Relaxed point defects in AgPt2Se4 (P2/m)

Each is one defect in a periodic cell, named by the atoms that it adds and removes. Nearby atoms may have rearranged, and its site needn't be the most stable one. Unless it was free, the lattice is the bulk crystal's, which may come from another functional.

Ag in place of one Se atom (Ag9Pt16Se31, charge -1), loosely relaxed in r2SCAN:
56
Lattice="-3.2033 7.5014 6.4101 3.2033 7.5014 -6.4101 -13.135 0 0.2299" pbc="T T T"
Se 0.813 7.519 -4.958
Se -5.708 7.529 -4.853
Ag -9.867 7.496 -4.057
Ag -3.257 7.488 -3.734
Pt -1.652 3.754 -3.134
Pt -8.225 11.278 -3.003
Ag -0.38 7.505 -2.718
Ag -6.729 7.521 -2.466
Se -1.207 2.095 -1.403
Se -1.215 5.428 -1.397
Ag -10.928 7.511 -1.366
Se -1.246 9.598 -1.406
Se -1.237 12.93 -1.419
Se -7.8 2.087 -1.273
Se -4.384 3.773 -1.252
Se -7.847 5.42 -1.288
Se -4.22 7.487 -1.287
Se -7.835 9.594 -1.274
Se -7.798 12.936 -1.26
Se -4.429 11.256 -1.218
Se -10.963 3.771 -1.11
Se -10.987 11.25 -1.134
Pt -3.277 1.934 0.048
Pt -6.552 3.766 0.105
Pt -3.258 5.593 0.074
Pt -3.291 9.416 0.058
Pt -6.565 11.241 0.136
Pt -3.271 13.08 0.075
Pt -9.828 1.95 0.18
Pt -9.855 5.551 0.19
Pt -9.87 9.475 0.172
Pt -13.129 11.251 0.23
Pt -9.824 13.064 0.206
Pt -13.11 3.759 0.252
Se -2.14 3.744 1.363
Se -2.292 7.524 1.407
Se -2.143 11.254 1.359
Se -5.321 2.099 1.508
Se -5.308 5.422 1.52
Se -8.959 7.519 1.454
Se -8.641 11.31 1.549
Se -5.311 12.916 1.539
Se -8.583 3.596 1.597
Se -11.864 5.429 1.647
Se -11.895 9.558 1.631
Se -5.314 9.572 1.554
Se -11.835 2.134 1.664
Se -11.857 12.856 1.653
Ag -6.452 7.475 2.707
Ag -12.939 7.465 2.91
Pt -4.888 3.756 3.256
Pt -11.461 11.222 3.397
Ag -3.362 7.53 3.776
Ag -9.958 7.528 3.861
Se -7.451 7.488 5.116
Se -14.02 7.486 5.272

Ag in place of one Se atom (Ag9Pt16Se31, charge -3), loosely relaxed in r2SCAN:
56
Lattice="-3.2033 7.5014 6.4101 3.2033 7.5014 -6.4101 -13.135 0 0.2299" pbc="T T T"
Se 0.979 7.562 -5.083
Se -5.522 7.474 -5.004
Ag -8.771 9.175 -4.694
Ag -3.183 7.508 -3.55
Ag -9.938 7.178 -3.247
Pt -1.643 3.804 -3.132
Pt -8.206 3.868 -3.065
Ag -7.106 7.611 -2.953
Pt -8.287 11.145 -2.958
Ag -0.329 7.581 -2.862
Se -1.249 5.564 -1.498
Se -1.236 12.931 -1.459
Se -1.192 2.141 -1.403
Se -7.667 2.198 -1.434
Se -1.24 9.579 -1.434
Se -4.39 3.806 -1.257
Se -7.792 5.524 -1.3
Se -7.795 12.896 -1.335
Se -4.37 7.529 -1.212
Se -7.824 9.488 -1.246
Se -4.408 11.269 -1.226
Se -10.987 11.239 -1.117
Se -10.993 3.664 -0.995
Se -11.036 7.439 -0.966
Pt -3.26 1.951 0.011
Pt -3.253 5.638 0.042
Pt 0.004 11.277 -0.016
Pt -9.768 1.845 0.136
Pt -6.538 3.792 0.091
Pt -3.285 9.426 0.057
Pt -6.564 11.24 0.101
Pt -3.253 13.115 0.055
Pt -9.853 5.547 0.227
Pt -9.888 9.39 0.193
Pt -9.82 13.084 0.156
Pt -13.102 3.708 0.308
Se -2.13 3.782 1.329
Se -2.125 11.276 1.343
Se -8.678 3.702 1.446
Se -2.273 7.545 1.399
Se -8.706 11.233 1.439
Se -5.32 2.079 1.5
Se -5.296 5.426 1.533
Se -8.888 7.504 1.538
Se -5.307 12.95 1.538
Se -5.298 9.616 1.565
Se -11.905 13.011 1.609
Se -11.876 5.276 1.733
Se -11.911 9.645 1.695
Ag -6.367 7.498 2.709
Ag -12.864 7.442 2.859
Pt -4.887 3.744 3.243
Ag -3.389 7.559 3.755
Ag -9.912 7.523 3.927
Se -7.422 7.499 5.094
Se -13.998 7.484 5.223

Ag in place of one Se atom (Ag9Pt16Se31, charge -2, atomic moments summing to 0.8 μB), relaxed in r2SCAN:
56
Lattice="-3.2033 7.5014 6.4101 3.2033 7.5014 -6.4101 -13.135 0 0.2299" pbc="T T T"
Se 0.969 7.561 -5.066
Se -5.514 7.463 -5.004
Ag -8.783 9.174 -4.704
Ag -3.165 7.497 -3.554
Ag -9.939 7.141 -3.272
Pt -8.213 3.847 -3.057
Pt -1.646 3.8 -3.137
Ag -7.104 7.603 -2.956
Pt -8.277 11.158 -2.987
Ag -0.329 7.572 -2.839
Se -1.265 5.558 -1.495
Se -1.233 12.935 -1.452
Se -1.197 2.144 -1.396
Se -7.712 2.184 -1.393
Se -1.25 9.582 -1.432
Se -4.391 3.807 -1.253
Se -7.812 5.516 -1.299
Se -7.828 9.494 -1.265
Se -7.792 12.885 -1.341
Se -4.37 7.54 -1.22
Se -4.402 11.276 -1.23
Se -10.985 11.232 -1.125
Se -10.988 3.681 -0.991
Se -11.012 7.449 -0.985
Pt -3.266 1.953 0.019
Pt -3.261 5.644 0.037
Pt 0.005 11.267 -0.017
Pt -6.538 3.794 0.094
Pt -3.28 9.433 0.054
Pt -6.556 11.234 0.097
Pt -9.808 13.072 0.142
Pt -3.249 13.116 0.055
Pt -9.767 1.855 0.156
Pt -9.855 5.56 0.237
Pt -9.88 9.393 0.19
Pt -13.099 3.716 0.311
Se -2.132 3.788 1.323
Se -2.121 11.276 1.341
Se -2.277 7.543 1.394
Se -8.697 11.228 1.434
Se -5.314 2.082 1.503
Se -8.679 3.715 1.462
Se -5.289 5.431 1.531
Se -8.882 7.51 1.548
Se -5.306 12.94 1.521
Se -5.29 9.607 1.557
Se -11.875 12.99 1.598
Se -11.88 5.306 1.725
Se -11.901 9.628 1.684
Ag -6.363 7.494 2.724
Ag -12.885 7.458 2.867
Pt -4.888 3.749 3.246
Ag -3.389 7.565 3.755
Ag -9.929 7.537 3.932
Se -7.428 7.505 5.099
Se -14.004 7.491 5.241

Pt in place of one Ag atom (Ag7Pt17Se32, charge +1), loosely relaxed in r2SCAN:
56
Lattice="-3.2033 7.5014 6.4101 3.2033 7.5014 -6.4101 -13.135 0 0.2299" pbc="T T T"
Se -5.683 7.517 -4.892
Se 0.949 7.478 -4.936
Pt -9.845 7.477 -3.723
Ag -3.196 7.457 -3.641
Pt -1.668 11.223 -3.147
Pt -8.281 3.767 -3.014
Pt -8.294 11.239 -3.028
Ag -6.933 7.536 -2.593
Ag -0.08 7.521 -2.51
Se -1.231 2.103 -1.43
Se -1.263 5.433 -1.42
Se -1.258 9.574 -1.402
Se -1.229 12.905 -1.429
Se -7.825 2.09 -1.3
Se -7.797 5.402 -1.268
Se -10.641 7.473 -1.348
Se -4.322 7.478 -1.303
Se -7.825 9.616 -1.281
Se -7.841 12.928 -1.304
Se -4.415 3.711 -1.207
Se -4.42 11.277 -1.226
Se -10.995 3.746 -1.115
Se -11.008 11.271 -1.106
Pt -0.009 3.745 -0.001
Pt -3.321 9.401 0.034
Pt -0.018 11.248 0.014
Pt -3.225 1.895 0.071
Pt -6.568 3.705 0.133
Pt -3.312 5.581 0.059
Pt -9.861 9.411 0.135
Pt -6.576 11.274 0.116
Pt -3.226 13.072 0.082
Pt -9.882 1.895 0.154
Pt -9.84 5.572 0.168
Pt -9.887 13.113 0.182
Se -2.15 3.761 1.347
Se -2.371 7.506 1.395
Se -2.165 11.198 1.353
Se -5.283 2.027 1.547
Se -8.743 3.707 1.474
Se -5.333 5.376 1.533
Se -8.916 7.51 1.515
Se -5.342 9.583 1.522
Se -8.754 11.266 1.465
Se -5.298 12.926 1.522
Se -11.889 5.392 1.627
Se -11.89 9.585 1.643
Se -11.959 2.019 1.677
Se -11.97 12.952 1.678
Ag -6.406 7.464 2.723
Ag -13.002 7.469 2.77
Pt -4.883 11.262 3.248
Ag -3.354 7.524 3.818
Ag -9.936 7.516 3.916
Se -7.397 7.475 5.14
Se -13.995 7.49 5.199

Pt in place of one Ag atom (Ag7Pt17Se32, charge +3), loosely relaxed in r2SCAN:
56
Lattice="-3.2033 7.5014 6.4101 3.2033 7.5014 -6.4101 -13.135 0 0.2299" pbc="T T T"
Se 0.924 7.425 -4.887
Se -5.678 7.518 -4.875
Pt -9.835 7.371 -3.69
Ag -3.185 7.457 -3.684
Pt -1.681 11.238 -3.157
Pt -1.661 3.737 -3.135
Pt -8.289 3.808 -3.021
Pt -8.249 11.238 -3.041
Ag -0.192 7.513 -2.494
Ag -6.871 7.572 -2.547
Se -1.216 2.083 -1.396
Se -1.257 5.405 -1.393
Se -10.718 7.589 -1.378
Se -1.254 9.608 -1.404
Se -1.248 12.921 -1.442
Se -7.828 2.116 -1.33
Se -7.786 5.421 -1.287
Se -4.277 7.474 -1.318
Se -7.815 9.624 -1.283
Se -7.798 12.929 -1.307
Se -4.389 3.682 -1.193
Se -4.414 11.269 -1.212
Se -10.997 3.74 -1.105
Se -10.99 11.315 -1.133
Pt -3.303 9.392 0.036
Pt -0.007 11.278 -0.016
Pt -3.217 1.878 0.103
Pt -6.567 3.723 0.112
Pt -9.842 5.626 0.108
Pt -3.315 5.576 0.065
Pt -9.866 9.452 0.122
Pt -6.558 11.258 0.131
Pt -3.234 13.06 0.096
Pt -9.859 1.895 0.17
Pt -9.843 13.129 0.161
Pt -13.144 3.73 0.267
Se -2.144 11.195 1.348
Se -8.757 3.775 1.436
Se -2.159 3.757 1.357
Se -2.386 7.496 1.402
Se -5.3 2.039 1.541
Se -5.349 5.38 1.524
Se -8.93 7.539 1.483
Se -5.323 9.565 1.54
Se -8.746 11.267 1.463
Se -5.294 12.89 1.546
Se -11.877 5.403 1.624
Se -11.895 9.623 1.631
Se -11.939 12.982 1.606
Se -11.915 2.005 1.717
Ag -13.006 7.492 2.718
Ag -6.453 7.47 2.697
Ag -9.888 7.537 3.931
Ag -3.299 7.52 3.857
Se -13.939 7.505 5.182
Se -7.378 7.474 5.154

Pt in place of one Ag atom (Ag7Pt17Se32, charge +2, atomic moments summing to 0.8 μB), loosely relaxed in r2SCAN:
56
Lattice="-3.2033 7.5014 6.4101 3.2033 7.5014 -6.4101 -13.135 0 0.2299" pbc="T T T"
Se -5.677 7.52 -4.885
Se 0.93 7.455 -4.906
Pt -9.837 7.422 -3.713
Ag -3.187 7.459 -3.665
Pt -1.67 3.746 -3.144
Pt -1.678 11.235 -3.149
Pt -8.277 3.784 -3.025
Pt -8.262 11.248 -3.033
Ag -6.889 7.554 -2.562
Ag -0.149 7.518 -2.503
Se -1.22 2.09 -1.408
Se -1.257 5.418 -1.406
Se -10.684 7.54 -1.368
Se -1.253 9.595 -1.402
Se -1.239 12.918 -1.432
Se -7.82 2.106 -1.318
Se -7.791 5.413 -1.284
Se -4.294 7.477 -1.311
Se -7.814 9.623 -1.286
Se -7.809 12.936 -1.304
Se -4.398 3.698 -1.202
Se -4.411 11.277 -1.217
Se -10.994 3.745 -1.112
Se -10.997 11.296 -1.122
Pt -3.309 9.397 0.035
Pt -0.011 11.267 -0.001
Pt -3.219 1.894 0.09
Pt -6.565 3.72 0.122
Pt -9.841 5.605 0.133
Pt -3.309 5.575 0.061
Pt -9.859 9.436 0.125
Pt -6.562 11.266 0.122
Pt -3.229 13.069 0.094
Pt -9.864 1.898 0.16
Pt -13.142 3.74 0.249
Pt -9.86 13.126 0.166
Se -8.751 3.75 1.449
Se -2.149 3.762 1.358
Se -2.379 7.5 1.4
Se -2.152 11.197 1.352
Se -5.292 2.04 1.546
Se -5.337 5.384 1.529
Se -8.917 7.528 1.494
Se -5.33 9.573 1.532
Se -8.747 11.271 1.461
Se -5.297 12.906 1.538
Se -11.88 5.402 1.623
Se -11.889 9.604 1.631
Se -11.947 12.967 1.639
Se -11.924 2.02 1.702
Ag -13.009 7.483 2.733
Ag -6.44 7.469 2.707
Ag -3.312 7.523 3.846
Ag -9.894 7.534 3.926
Se -13.96 7.503 5.186
Se -7.384 7.479 5.151

Pt in place of one Se atom (Ag8Pt17Se31, charge +2, atomic moments summing to 1.5 μB), relaxed in r2SCAN:
56
Lattice="-3.2033 7.5014 6.4101 3.2033 7.5014 -6.4101 -13.135 0 0.2299" pbc="T T T"
Se 0.649 7.504 -4.852
Se -5.709 7.52 -4.834
Ag -10.023 7.498 -4.374
Ag -3.25 7.468 -3.791
Pt -8.255 3.761 -2.996
Pt -8.257 11.244 -2.996
Ag -6.629 7.537 -2.381
Ag 0.156 7.506 -2.18
Se -1.292 2.04 -1.433
Se -1.217 5.374 -1.43
Se -1.21 9.64 -1.436
Se -1.286 12.976 -1.444
Se -7.809 2.089 -1.296
Se -4.39 3.764 -1.256
Se -7.839 5.437 -1.294
Se -4.159 7.487 -1.337
Se -7.861 9.581 -1.287
Se -4.397 11.247 -1.264
Se -7.805 12.932 -1.296
Se -10.979 3.702 -1.139
Se -10.968 11.319 -1.126
Pt -0.018 3.668 -0.039
Pt -3.248 5.582 0.05
Pt -3.259 9.416 0.022
Pt -0.016 11.338 -0.041
Pt -3.327 1.91 0.051
Pt -6.55 3.76 0.095
Pt -6.543 11.242 0.084
Pt -3.308 13.089 0.058
Pt -9.829 1.901 0.182
Pt -9.861 5.471 0.19
Pt -9.868 9.545 0.208
Pt -9.813 13.107 0.208
Pt -11.571 7.503 0.587
Se -2.161 3.713 1.333
Se -2.162 11.271 1.323
Se -2.307 7.514 1.388
Se -5.34 2.103 1.516
Se -8.652 3.685 1.476
Se -5.316 5.434 1.49
Se -9.068 7.506 1.473
Se -5.307 9.557 1.489
Se -8.624 11.321 1.477
Se -5.326 12.889 1.512
Se -11.949 5.295 1.566
Se -11.97 9.699 1.576
Se -11.855 2.079 1.651
Se -11.853 12.917 1.652
Ag -6.391 7.488 2.746
Ag -13.026 7.437 2.969
Pt -4.889 3.779 3.231
Pt -4.89 11.227 3.237
Ag -3.388 7.536 3.74
Ag -9.924 7.521 3.965
Se -7.471 7.487 5.102
Se -14.057 7.486 5.291

Pt in place of one Se atom (Ag8Pt17Se31, charge +4), loosely relaxed in r2SCAN:
56
Lattice="-3.2033 7.5014 6.4101 3.2033 7.5014 -6.4101 -13.135 0 0.2299" pbc="T T T"
Se 0.651 7.493 -4.86
Se -5.735 7.514 -4.807
Ag -10.022 7.499 -4.357
Ag -3.275 7.482 -3.827
Pt -8.239 3.755 -3.004
Pt -8.229 11.231 -3.003
Ag -6.598 7.529 -2.33
Ag 0.055 7.511 -2.231
Se -1.282 2.05 -1.451
Se -1.293 12.976 -1.455
Se -1.208 5.37 -1.419
Se -1.219 9.651 -1.444
Se -7.794 2.085 -1.305
Se -4.383 3.762 -1.255
Se -7.839 5.427 -1.309
Se -4.129 7.488 -1.346
Se -7.86 9.581 -1.291
Se -4.406 11.246 -1.269
Se -7.799 12.926 -1.302
Se -10.978 3.677 -1.132
Se -10.97 11.344 -1.134
Pt -0.025 11.352 -0.059
Pt -3.321 1.897 0.039
Pt -0.014 3.656 -0.04
Pt -3.265 9.419 0.017
Pt -3.314 13.091 0.046
Pt -6.545 3.755 0.091
Pt -3.242 5.584 0.051
Pt -6.549 11.245 0.084
Pt -9.809 1.89 0.188
Pt -9.866 5.44 0.166
Pt -9.876 9.578 0.19
Pt -9.811 13.117 0.215
Pt -11.607 7.5 0.645
Se -2.162 3.701 1.323
Se -2.17 11.275 1.313
Se -2.321 7.521 1.382
Se -5.332 2.105 1.508
Se -8.654 3.702 1.451
Se -5.311 5.436 1.48
Se -9.31 7.51 1.457
Se -5.304 9.573 1.489
Se -8.633 11.317 1.463
Se -5.334 12.894 1.506
Se -11.969 5.274 1.583
Se -11.994 9.72 1.565
Se -11.86 12.912 1.648
Se -11.842 2.062 1.655
Ag -6.171 7.511 2.835
Ag -13.107 7.41 2.969
Pt -4.89 3.782 3.22
Pt -4.883 11.249 3.232
Ag -3.321 7.535 3.789
Ag -9.833 7.513 4.059
Se -7.426 7.485 5.076
Se -14.048 7.49 5.312

Pt in place of one Se atom (Ag8Pt17Se31, charge +3, atomic moments summing to 0.7 μB), loosely relaxed in r2SCAN:
56
Lattice="-3.2033 7.5014 6.4101 3.2033 7.5014 -6.4101 -13.135 0 0.2299" pbc="T T T"
Se 0.645 7.497 -4.865
Se -5.707 7.518 -4.814
Ag -10.028 7.499 -4.359
Ag -3.24 7.48 -3.797
Pt -8.256 3.765 -2.997
Pt -8.257 11.232 -2.993
Ag -6.614 7.535 -2.355
Ag 0.071 7.51 -2.227
Se -1.285 2.044 -1.452
Se -1.291 12.976 -1.459
Se -1.203 5.368 -1.43
Se -1.211 9.649 -1.443
Se -7.803 2.095 -1.299
Se -4.383 3.768 -1.261
Se -7.845 5.439 -1.298
Se -4.147 7.486 -1.342
Se -7.873 9.574 -1.282
Se -4.41 11.24 -1.266
Se -7.809 12.92 -1.293
Se -10.976 3.671 -1.139
Se -10.976 11.352 -1.131
Pt -0.024 11.356 -0.052
Pt -3.324 1.9 0.034
Pt -0.01 3.651 -0.043
Pt -3.237 5.587 0.045
Pt -3.26 9.416 0.018
Pt -3.316 13.086 0.046
Pt -6.549 3.762 0.089
Pt -6.556 11.238 0.087
Pt -9.812 1.893 0.191
Pt -9.874 5.436 0.183
Pt -9.891 9.583 0.202
Pt -9.811 13.117 0.219
Pt -11.609 7.5 0.569
Se -2.161 3.701 1.319
Se -2.17 11.276 1.316
Se -2.302 7.518 1.377
Se -5.33 2.105 1.501
Se -8.648 3.69 1.471
Se -5.304 5.435 1.477
Se -9.346 7.51 1.465
Se -5.302 9.562 1.485
Se -8.634 11.322 1.48
Se -5.331 12.893 1.502
Se -11.961 5.27 1.58
Se -11.995 9.721 1.58
Se -11.846 2.064 1.654
Se -11.859 12.922 1.653
Ag -6.143 7.501 2.864
Ag -13.059 7.427 2.956
Pt -4.883 3.778 3.216
Pt -4.878 11.238 3.223
Ag -3.304 7.536 3.785
Ag -9.867 7.514 4.059
Se -7.443 7.482 5.073
Se -14.033 7.49 5.296

Pt in place of one Se atom (Ag8Pt17Se31, charge +1, atomic moments summing to 0.8 μB), loosely relaxed in r2SCAN:
56
Lattice="-3.2033 7.5014 6.4101 3.2033 7.5014 -6.4101 -13.135 0 0.2299" pbc="T T T"
Se -5.681 7.521 -4.845
Se 0.646 7.497 -4.846
Ag -10.013 7.497 -4.305
Ag -3.205 7.474 -3.753
Pt -8.27 3.759 -2.994
Pt -8.28 11.253 -2.989
Ag -6.664 7.54 -2.423
Ag 0.201 7.507 -2.196
Se -1.281 2.036 -1.433
Se -1.211 5.38 -1.437
Se -1.209 9.629 -1.439
Se -1.285 12.974 -1.443
Se -7.819 2.093 -1.289
Se -4.385 3.754 -1.263
Se -7.85 5.447 -1.295
Se -4.185 7.487 -1.333
Se -7.875 9.574 -1.284
Se -4.406 11.244 -1.266
Se -7.823 12.931 -1.283
Se -10.973 3.701 -1.13
Se -10.974 11.322 -1.115
Pt -0.01 3.673 -0.034
Pt -3.253 5.582 0.04
Pt -3.261 9.416 0.025
Pt -0.018 11.333 -0.033
Pt -3.315 1.911 0.058
Pt -6.549 3.767 0.089
Pt -6.551 11.238 0.086
Pt -3.318 13.083 0.057
Pt -9.83 1.899 0.19
Pt -9.86 5.464 0.216
Pt -9.885 9.553 0.224
Pt -9.824 13.114 0.214
Pt -11.561 7.498 0.465
Se -2.154 3.722 1.336
Se -2.165 11.272 1.329
Se -2.298 7.508 1.374
Se -5.332 2.104 1.509
Se -8.633 3.668 1.495
Se -5.315 5.435 1.49
Se -9.043 7.512 1.487
Se -5.315 9.555 1.489
Se -8.622 11.336 1.496
Se -5.328 12.889 1.515
Se -11.928 5.305 1.568
Se -11.962 9.688 1.585
Se -11.857 2.085 1.662
Se -11.864 12.916 1.666
Ag -6.433 7.482 2.724
Ag -12.997 7.442 2.944
Pt -4.881 3.775 3.229
Pt -4.879 11.223 3.235
Ag -3.396 7.527 3.721
Ag -9.953 7.521 3.942
Se -7.485 7.493 5.109
Se -14.051 7.492 5.274

Se in place of one Ag atom (Ag7Pt16Se33, charge +1, atomic moments summing to 1.5 μB), loosely relaxed in r2SCAN:
56
Lattice="-3.2033 7.5014 6.4101 3.2033 7.5014 -6.4101 -13.135 0 0.2299" pbc="T T T"
Se 0.881 7.509 -5.056
Se -5.688 7.526 -4.877
Ag -3.205 7.473 -3.693
Se -9.679 7.488 -3.126
Pt -8.274 3.771 -3.037
Pt -8.248 11.232 -3.026
Ag -0.303 7.523 -2.763
Ag -6.837 7.518 -2.532
Se -1.241 12.906 -1.454
Se -1.228 2.1 -1.436
Se -1.247 5.434 -1.428
Se -1.267 9.573 -1.44
Se -7.82 2.097 -1.315
Se -4.42 3.749 -1.258
Se -7.832 5.41 -1.28
Se -4.284 7.471 -1.323
Se -7.809 9.604 -1.257
Se -7.8 12.927 -1.311
Se -4.425 11.253 -1.249
Se -10.98 3.762 -1.11
Se -10.966 11.259 -1.111
Se -10.901 7.506 -1.047
Pt -3.268 1.916 0.008
Pt -0.002 3.754 -0.007
Pt -3.29 5.582 0.041
Pt -3.309 9.402 0.016
Pt -0.005 11.235 -0.029
Pt -3.26 13.075 0.037
Pt -6.56 3.738 0.095
Pt -6.553 11.271 0.118
Pt -9.853 1.917 0.159
Pt -9.854 5.585 0.217
Pt -9.855 9.434 0.208
Pt -9.827 13.088 0.178
Se -2.159 3.75 1.324
Se -2.156 11.217 1.306
Se -2.323 7.507 1.377
Se -5.302 2.053 1.494
Se -8.706 3.737 1.456
Se -5.315 5.398 1.503
Se -5.31 9.584 1.518
Se -8.698 11.264 1.47
Se -5.286 12.928 1.51
Se -11.883 2.091 1.618
Se -8.868 7.521 1.553
Se -11.883 12.896 1.588
Se -11.897 5.395 1.66
Se -11.904 9.585 1.652
Ag -6.35 7.47 2.723
Ag -12.959 7.47 2.867
Pt -4.879 3.73 3.227
Pt -4.859 11.262 3.244
Ag -3.376 7.521 3.758
Ag -9.937 7.534 3.911
Se -7.425 7.482 5.088
Se -14.022 7.482 5.232

Se in place of one Ag atom (Ag7Pt16Se33, charge +3), relaxed in r2SCAN:
56
Lattice="-3.2033 7.5014 6.4101 3.2033 7.5014 -6.4101 -13.135 0 0.2299" pbc="T T T"
Se 0.862 7.51 -5.019
Se -5.676 7.528 -4.842
Ag -3.173 7.491 -3.71
Se -9.481 7.482 -3.375
Pt -1.64 3.766 -3.153
Pt -8.236 11.29 -2.998
Ag -0.192 7.519 -2.649
Ag -6.815 7.523 -2.456
Se -1.223 2.101 -1.421
Se -1.25 5.425 -1.407
Se -4.271 7.465 -1.354
Se -1.277 9.577 -1.438
Se -1.238 12.912 -1.445
Se -7.831 2.069 -1.28
Se -7.842 5.375 -1.275
Se -7.795 9.647 -1.255
Se -7.797 12.963 -1.267
Se -4.419 3.717 -1.241
Se -10.784 7.517 -1.152
Se -4.419 11.276 -1.238
Se -10.994 3.746 -1.089
Se -10.963 11.272 -1.096
Pt -3.251 1.907 0.024
Pt -0.027 3.759 0.023
Pt -3.319 5.582 0.042
Pt -3.335 9.399 0.008
Pt -0.028 11.223 -0.022
Pt -6.558 3.727 0.102
Pt -6.54 11.286 0.137
Pt -3.248 13.082 0.058
Pt -9.844 1.905 0.19
Pt -9.857 5.593 0.2
Pt -9.833 9.436 0.193
Pt -9.817 13.101 0.202
Se -2.182 3.771 1.337
Se -2.172 11.198 1.304
Se -2.358 7.505 1.378
Se -5.293 2.059 1.504
Se -8.714 3.756 1.472
Se -5.331 5.394 1.51
Se -8.878 7.518 1.543
Se -5.315 9.593 1.535
Se -8.7 11.256 1.487
Se -5.271 12.931 1.532
Se -11.899 9.55 1.638
Se -11.853 12.821 1.611
Se -11.847 2.166 1.663
Se -11.905 5.432 1.66
Ag -6.368 7.477 2.704
Ag -12.999 7.481 2.874
Pt -4.894 3.734 3.238
Pt -11.476 11.225 3.393
Ag -3.371 7.521 3.778
Ag -9.91 7.541 3.907
Se -7.397 7.484 5.09
Se -14.023 7.486 5.255

Se in place of one Ag atom (Ag7Pt16Se33, charge -1), loosely relaxed in r2SCAN:
56
Lattice="-3.2033 7.5014 6.4101 3.2033 7.5014 -6.4101 -13.135 0 0.2299" pbc="T T T"
Se 0.951 7.491 -5.143
Se -5.665 7.518 -4.91
Ag -3.216 7.466 -3.65
Pt -8.275 3.83 -3.036
Pt -8.254 11.179 -3.025
Ag -0.324 7.528 -2.892
Se -9.791 7.659 -2.949
Ag -6.9 7.528 -2.649
Se -1.245 12.897 -1.463
Se -1.228 2.103 -1.449
Se -1.224 5.454 -1.44
Se -1.248 9.547 -1.449
Se -7.802 2.128 -1.343
Se -4.417 3.78 -1.28
Se -7.817 5.448 -1.252
Se -4.31 7.466 -1.291
Se -4.443 11.216 -1.269
Se -7.8 12.887 -1.325
Se -7.821 9.561 -1.227
Se -10.962 3.772 -1.112
Se -10.965 11.242 -1.094
Se -10.959 7.496 -0.938
Pt -3.278 1.909 -0.01
Pt -3.263 5.577 0.039
Pt -3.29 9.39 0.015
Pt 0.005 11.241 -0.028
Pt -3.289 13.076 -0.002
Pt -9.84 1.92 0.139
Pt -6.557 3.743 0.099
Pt -6.552 11.263 0.124
Pt -13.118 3.744 0.212
Pt -9.835 13.077 0.175
Pt -9.85 5.576 0.255
Pt -9.87 9.431 0.261
Se -2.143 3.725 1.319
Se -2.159 11.236 1.296
Se -2.293 7.502 1.38
Se -5.301 2.04 1.485
Se -8.686 3.705 1.466
Se -5.292 5.389 1.504
Se -5.295 9.586 1.52
Se -8.675 11.286 1.483
Se -5.281 12.946 1.506
Se -11.884 2.033 1.59
Se -8.882 7.515 1.596
Se -11.921 12.961 1.579
Se -11.893 5.354 1.684
Se -11.913 9.627 1.688
Ag -6.343 7.466 2.705
Ag -12.928 7.464 2.861
Pt -4.859 3.719 3.221
Pt -4.853 11.271 3.24
Ag -3.371 7.516 3.755
Ag -9.958 7.519 3.963
Se -7.438 7.487 5.066
Se -14.019 7.478 5.221

Se in place of one Ag atom (Ag7Pt16Se33, charge +2, atomic moments summing to 0.7 μB), relaxed in r2SCAN:
56
Lattice="-3.2033 7.5014 6.4101 3.2033 7.5014 -6.4101 -13.135 0 0.2299" pbc="T T T"
Se 0.866 7.501 -5.054
Se -5.672 7.524 -4.854
Ag -3.18 7.475 -3.707
Se -9.534 7.471 -3.269
Ag -0.268 7.521 -2.735
Ag -6.804 7.546 -2.479
Se -1.238 2.1 -1.433
Se -1.261 5.431 -1.426
Se -1.276 9.569 -1.437
Se -1.242 12.911 -1.449
Se -7.838 2.077 -1.29
Se -7.821 5.389 -1.28
Se -4.262 7.473 -1.341
Se -7.808 9.636 -1.27
Se -4.425 11.259 -1.252
Se -7.808 12.953 -1.286
Se -4.431 3.737 -1.248
Se -10.991 3.742 -1.097
Se -10.832 7.511 -1.139
Se -10.975 11.269 -1.102
Pt -3.273 1.906 0.011
Pt -0.03 3.761 0.004
Pt -3.312 5.582 0.043
Pt -3.323 9.403 0.016
Pt -0.025 11.226 -0.022
Pt -3.264 13.077 0.035
Pt -6.571 3.724 0.106
Pt -6.551 11.277 0.12
Pt -9.851 1.903 0.189
Pt -9.853 5.586 0.19
Pt -9.846 9.429 0.185
Pt -9.828 13.094 0.193
Se -2.184 3.757 1.324
Se -2.172 11.212 1.304
Se -2.344 7.506 1.381
Se -5.301 2.055 1.502
Se -8.718 3.753 1.469
Se -5.328 5.39 1.508
Se -8.87 7.516 1.53
Se -5.319 9.585 1.521
Se -8.708 11.252 1.471
Se -5.284 12.922 1.508
Se -11.871 2.147 1.647
Se -11.902 5.426 1.642
Se -11.9 9.559 1.638
Se -11.874 12.85 1.607
Ag -6.361 7.468 2.715
Ag -12.984 7.47 2.877
Pt -4.891 3.729 3.238
Pt -4.863 11.263 3.244
Pt -11.456 3.776 3.395
Pt -11.483 11.236 3.386
Ag -3.383 7.523 3.765
Ag -9.935 7.542 3.887
Se -7.429 7.481 5.082
Se -14.028 7.484 5.249
